Relaxed structures from a DFT study of CH3C(CH)OH adsorbed on Ni(111)

They can include metastable forms and reference structures, such as a clean host or a free molecule. Learned potentials proposed many of the starting structures, and made any amorphous part.

A slab (C3H5Ni64O, net moment 38.8 μB), relaxed in rev-vdW-DF2 with the first 32 atoms held:
73
Lattice="9.8909 0 0 -4.9455 8.5658 0 0 0 22.5" pbc="T T F"
Ni 0 0 6
Ni 2.473 0 6
Ni 4.946 0 6
Ni 7.418 0 6
Ni -1.236 2.141 6
Ni 1.236 2.141 6
Ni 3.709 2.141 6
Ni 6.182 2.141 6
Ni -2.473 4.283 6
Ni 0 4.283 6
Ni 2.473 4.283 6
Ni 4.946 4.283 6
Ni -3.709 6.424 6
Ni -1.236 6.424 6
Ni 1.236 6.424 6
Ni 3.709 6.424 6
Ni 0 1.428 8.019
Ni 2.473 1.428 8.019
Ni 4.946 1.428 8.019
Ni 7.418 1.428 8.019
Ni -1.236 3.569 8.019
Ni 1.236 3.569 8.019
Ni 3.709 3.569 8.019
Ni 6.182 3.569 8.019
Ni -2.473 5.71 8.019
Ni 0 5.71 8.019
Ni 2.473 5.71 8.019
Ni 4.946 5.71 8.019
Ni -3.709 7.852 8.019
Ni -1.236 7.852 8.019
Ni 1.236 7.852 8.019
Ni 3.709 7.852 8.019
Ni 1.235 0.706 10.035
Ni 3.713 0.706 10.025
Ni 6.201 0.697 10.047
Ni 8.659 0.708 10.03
Ni 0.007 2.849 10.027
Ni 4.95 2.848 10.017
Ni 7.419 2.85 10.025
Ni 2.479 2.85 10.027
Ni -1.234 4.993 10.029
Ni 1.243 4.99 10.025
Ni 6.182 5.003 10.04
Ni -2.483 7.129 10.049
Ni 0.003 7.135 10.024
Ni 2.482 7.131 10.034
Ni 3.712 5.013 10.051
Ni 4.944 7.14 10.051
Ni 2.487 0.01 12.017
Ni 1.249 2.147 12.026
Ni 3.715 2.13 12.029
Ni 6.181 2.137 12.024
Ni -1.234 2.18 12.017
Ni 4.948 4.233 11.997
Ni -2.463 4.27 12.02
Ni 0.004 4.279 12.029
Ni 2.467 4.255 12.025
Ni -1.222 6.417 12.024
Ni 1.211 6.402 12.01
Ni -0.003 8.559 12.027
Ni 7.406 0 12.076
Ni 0.016 0.061 12.081
Ni -3.676 6.409 12.085
Ni 3.688 6.356 12.135
C 3.854 7.878 13.419
H 2.955 8.371 13.906
O 5.644 6.448 14.139
C 4.241 6.69 14.087
H 5.794 5.53 14.453
H 2.414 6.244 15.115
H 3.622 4.948 15.198
C 3.488 6.041 15.211
H 3.847 6.426 16.182

A slab (C3H5Ni64O, net moment 38.8 μB), relaxed in rev-vdW-DF2 with the first 32 atoms held:
73
Lattice="9.8909 0 0 -4.9455 8.5658 0 0 0 22.5" pbc="T T F"
Ni 0 0 6
Ni 2.473 0 6
Ni 4.946 0 6
Ni 7.418 0 6
Ni -1.236 2.141 6
Ni 1.236 2.141 6
Ni 3.709 2.141 6
Ni 6.182 2.141 6
Ni -2.473 4.283 6
Ni 0 4.283 6
Ni 2.473 4.283 6
Ni 4.946 4.283 6
Ni -3.709 6.424 6
Ni -1.236 6.424 6
Ni 1.236 6.424 6
Ni 3.709 6.424 6
Ni 0 1.428 8.019
Ni 2.473 1.428 8.019
Ni 4.946 1.428 8.019
Ni 7.418 1.428 8.019
Ni -1.236 3.569 8.019
Ni 1.236 3.569 8.019
Ni 3.709 3.569 8.019
Ni 6.182 3.569 8.019
Ni -2.473 5.71 8.019
Ni 0 5.71 8.019
Ni 2.473 5.71 8.019
Ni 4.946 5.71 8.019
Ni -3.709 7.852 8.019
Ni -1.236 7.852 8.019
Ni 1.236 7.852 8.019
Ni 3.709 7.852 8.019
Ni 3.711 0.711 10.034
Ni 8.66 0.716 10.027
Ni 0.006 2.854 10.03
Ni 2.475 2.853 10.026
Ni 4.952 2.851 10.028
Ni 7.425 2.856 10.031
Ni -1.23 5.006 10.044
Ni 1.239 4.994 10.027
Ni 3.715 4.995 10.031
Ni 6.191 4.992 10.021
Ni -2.458 7.14 10.042
Ni 0.002 7.135 10.036
Ni 2.475 7.139 10.03
Ni 4.949 7.142 10.019
Ni 1.259 0.703 10.058
Ni 6.172 0.705 10.05
Ni 7.443 0.003 12.024
Ni 9.886 0.003 12.022
Ni -1.23 2.145 12.031
Ni 1.235 2.149 12.031
Ni 3.712 2.176 12.012
Ni 6.2 2.157 12.028
Ni -2.467 4.286 12.033
Ni 0.007 4.278 12.03
Ni 2.481 4.282 12.028
Ni 4.955 4.283 12.031
Ni 1.277 6.4 12.018
Ni 3.718 6.423 12.027
Ni 6.157 6.403 11.986
Ni 2.456 0.019 12.128
Ni 4.98 0.026 12.07
Ni -1.221 6.399 12.116
C -1.191 7.775 13.429
H -0.215 8.338 13.745
H -2.962 6.286 14.168
C -2.104 7.958 14.484
O -3.017 7.038 14.823
H 3.611 1.29 15.142
C 2.903 0.518 15.465
H 1.906 0.97 15.571
H 3.199 0.129 16.452

A slab (C3H5Ni64O, net moment 39.1 μB), relaxed in rev-vdW-DF2 with the first 32 atoms held:
73
Lattice="9.8909 0 0 -4.9455 8.5658 0 0 0 22.5" pbc="T T F"
Ni 0 0 6
Ni 2.473 0 6
Ni 4.946 0 6
Ni 7.418 0 6
Ni -1.236 2.141 6
Ni 1.236 2.141 6
Ni 3.709 2.141 6
Ni 6.182 2.141 6
Ni -2.473 4.283 6
Ni 0 4.283 6
Ni 2.473 4.283 6
Ni 4.946 4.283 6
Ni -3.709 6.424 6
Ni -1.236 6.424 6
Ni 1.236 6.424 6
Ni 3.709 6.424 6
Ni 0 1.428 8.019
Ni 2.473 1.428 8.019
Ni 4.946 1.428 8.019
Ni 7.418 1.428 8.019
Ni -1.236 3.569 8.019
Ni 1.236 3.569 8.019
Ni 3.709 3.569 8.019
Ni 6.182 3.569 8.019
Ni -2.473 5.71 8.019
Ni 0 5.71 8.019
Ni 2.473 5.71 8.019
Ni 4.946 5.71 8.019
Ni -3.709 7.852 8.019
Ni -1.236 7.852 8.019
Ni 1.236 7.852 8.019
Ni 3.709 7.852 8.019
Ni 1.251 0.705 10.045
Ni 3.714 0.701 10.042
Ni 8.66 0.71 10.03
Ni 0.006 2.85 10.03
Ni 4.957 2.849 10.02
Ni 7.426 2.85 10.027
Ni 2.473 2.85 10.021
Ni -1.228 5.009 10.05
Ni 1.241 4.993 10.028
Ni 3.716 4.992 10.032
Ni 6.193 4.995 10.03
Ni -2.466 7.14 10.035
Ni 0.007 7.137 10.034
Ni 2.48 7.136 10.026
Ni 4.953 7.139 10.028
Ni 6.171 0.698 10.057
Ni -1.227 2.134 12.032
Ni 1.247 2.136 12.033
Ni 6.197 2.143 12.022
Ni 3.713 2.175 11.986
Ni 0.018 4.259 12.029
Ni 2.482 4.276 12.031
Ni 4.954 4.276 12.027
Ni 7.421 4.26 12.024
Ni 1.278 6.403 12.014
Ni 3.717 6.418 12.028
Ni 6.154 6.404 12.017
Ni -4.941 8.564 12.03
Ni 2.493 8.561 12.031
Ni 2.458 -0.001 12.116
Ni 4.982 0.005 12.127
Ni -1.219 6.383 12.069
C -1.303 7.85 13.432
H -1.305 6.725 13.749
H 3.241 1.564 14.164
C -0.687 8.551 14.486
O 3.915 1.236 14.823
H 0.563 6.934 15.153
C 0.256 7.937 15.47
H 6.095 0.004 15.569
H -0.225 7.887 16.46

A slab (C3H5Ni64O, net moment 38.9 μB), relaxed in rev-vdW-DF2 with the first 32 atoms held:
73
Lattice="9.8909 0 0 -4.9455 8.5658 0 0 0 22.5" pbc="T T F"
Ni 0 0 6
Ni 2.473 0 6
Ni 4.946 0 6
Ni 7.418 0 6
Ni -1.236 2.141 6
Ni 1.236 2.141 6
Ni 3.709 2.141 6
Ni 6.182 2.141 6
Ni -2.473 4.283 6
Ni 0 4.283 6
Ni 2.473 4.283 6
Ni 4.946 4.283 6
Ni -3.709 6.424 6
Ni -1.236 6.424 6
Ni 1.236 6.424 6
Ni 3.709 6.424 6
Ni 0 1.428 8.019
Ni 2.473 1.428 8.019
Ni 4.946 1.428 8.019
Ni 7.418 1.428 8.019
Ni -1.236 3.569 8.019
Ni 1.236 3.569 8.019
Ni 3.709 3.569 8.019
Ni 6.182 3.569 8.019
Ni -2.473 5.71 8.019
Ni 0 5.71 8.019
Ni 2.473 5.71 8.019
Ni 4.946 5.71 8.019
Ni -3.709 7.852 8.019
Ni -1.236 7.852 8.019
Ni 1.236 7.852 8.019
Ni 3.709 7.852 8.019
Ni 3.711 0.711 10.026
Ni 6.187 0.71 10.018
Ni 8.677 0.699 10.048
Ni 0.005 2.85 10.03
Ni 2.478 2.847 10.027
Ni 4.953 2.851 10.027
Ni 7.424 2.852 10.021
Ni -1.233 5.003 10.039
Ni 1.24 4.992 10.03
Ni 3.715 4.988 10.019
Ni 6.185 5.006 10.044
Ni -2.475 7.141 10.031
Ni -0.007 7.129 10.042
Ni 2.476 7.136 10.021
Ni 1.244 0.702 10.053
Ni 4.961 7.129 10.051
Ni 4.982 0.019 12.013
Ni -1.237 2.144 12.023
Ni 3.721 2.145 12.027
Ni 6.19 2.135 12.025
Ni 1.246 2.155 12.02
Ni 7.422 4.239 12.016
Ni 0.009 4.275 12.027
Ni 2.475 4.274 12.031
Ni 4.937 4.262 12.02
Ni 1.241 6.413 12.026
Ni 3.674 6.394 11.994
Ni 2.464 8.556 12.017
Ni 2.529 0.032 12.089
Ni 9.868 0.015 12.083
Ni -1.228 6.406 12.08
Ni 6.164 6.367 12.141
C -2.511 7.277 13.443
H -1.635 6.758 13.937
C -3.739 7.016 14.099
O -4.656 8.105 14.138
H 4.361 7.77 14.436
H 6.68 5.215 15.134
H 4.947 5.594 15.184
C 5.956 6.036 15.217
H 6.086 6.538 16.192

A slab (C3H5Ni64O, net moment 38.8 μB), relaxed in rev-vdW-DF2 with the first 32 atoms held:
73
Lattice="9.8909 0 0 -4.9455 8.5658 0 0 0 22.5" pbc="T T F"
Ni 0 0 6
Ni 2.473 0 6
Ni 4.946 0 6
Ni 7.418 0 6
Ni -1.236 2.141 6
Ni 1.236 2.141 6
Ni 3.709 2.141 6
Ni 6.182 2.141 6
Ni -2.473 4.283 6
Ni 0 4.283 6
Ni 2.473 4.283 6
Ni 4.946 4.283 6
Ni -3.709 6.424 6
Ni -1.236 6.424 6
Ni 1.236 6.424 6
Ni 3.709 6.424 6
Ni 0 1.428 8.019
Ni 2.473 1.428 8.019
Ni 4.946 1.428 8.019
Ni 7.418 1.428 8.019
Ni -1.236 3.569 8.019
Ni 1.236 3.569 8.019
Ni 3.709 3.569 8.019
Ni 6.182 3.569 8.019
Ni -2.473 5.71 8.019
Ni 0 5.71 8.019
Ni 2.473 5.71 8.019
Ni 4.946 5.71 8.019
Ni -3.709 7.852 8.019
Ni -1.236 7.852 8.019
Ni 1.236 7.852 8.019
Ni 3.709 7.852 8.019
Ni 3.717 0.707 10.035
Ni 6.177 0.704 10.044
Ni 8.657 0.711 10.031
Ni 2.476 2.847 10.03
Ni 4.952 2.848 10.028
Ni 0.001 2.851 10.027
Ni 7.421 2.853 10.031
Ni 1.237 4.989 10.019
Ni 3.713 4.993 10.031
Ni 6.189 4.992 10.026
Ni -2.465 7.133 10.034
Ni -0.002 7.139 10.042
Ni 2.479 7.139 10.02
Ni 4.951 7.136 10.028
Ni 1.253 0.701 10.05
Ni -1.232 5.013 10.058
Ni 1.227 2.15 12.024
Ni 6.19 2.138 12.03
Ni 8.654 2.137 12.032
Ni 3.716 2.175 12.017
Ni 0.009 4.268 12.022
Ni 2.477 4.279 12.027
Ni 4.951 4.278 12.029
Ni 7.419 4.268 12.031
Ni 1.277 6.402 11.986
Ni 3.713 6.42 12.03
Ni 6.158 6.399 12.013
Ni 2.476 8.558 12.033
Ni 4.93 8.564 12.028
Ni 2.441 0.005 12.07
Ni 4.968 0.014 12.115
Ni -1.235 6.39 12.13
C -1.178 7.911 13.431
H -2.148 8.482 13.747
H 1.002 7.131 14.155
C -0.872 7.036 14.49
O 0.385 6.711 14.819
H -2.891 6.755 15.177
C -1.864 6.526 15.484
H -1.755 5.437 15.588
H -1.66 6.973 16.471
